Relaxed structures from a DFT study of gaseous Fe(O2CH)2; name: bis(formato)iron

They can include metastable forms and fragments. An ion may have rearranged or come apart. Learned potentials proposed many of the starting structures.

The neutral form of Fe(O2CH)2 (2 C, 1 Fe, 2 H and 4 O atoms, quintet), relaxed in ωB97X-D3(BJ):
9
pbc="F F F"
Fe 0.003 0.001 -0.001
O -0.805 -0.874 -1.704
C -0.093 -1.89 -1.47
O 0.671 -1.91 -0.466
H -0.138 -2.756 -2.143
O 0.872 1.824 0.481
C 0.092 1.889 1.471
O -0.737 0.962 1.686
H 0.134 2.754 2.146

The cation of Fe(O2CH)2 (2 C, 1 Fe, 2 H and 4 O atoms, charge +1, sextet), relaxed in ωB97X-D3(BJ):
9
pbc="F F F"
Fe 0.001 -0.002 0
O -0.44 -1.862 -0.355
C -1.291 -1.454 -1.214
O -1.38 -0.189 -1.355
H -1.906 -2.146 -1.795
O 1.671 0.991 0.088
C 1.291 1.455 1.214
O 0.15 1.057 1.625
H 1.904 2.15 1.792

The anion of Fe(O2CH)2 (2 C, 1 Fe, 2 H and 4 O atoms, charge -1, quartet), relaxed in ωB97X-D3(BJ):
9
pbc="F F F"
Fe -0.005 0.004 -0.006
O -2.14 -2.506 0.179
C -2.315 -1.511 0.866
O -1.604 -0.442 0.926
H -3.192 -1.472 1.551
O 1.593 0.449 -0.938
C 2.316 1.51 -0.864
O 2.155 2.497 -0.162
H 3.192 1.471 -1.551
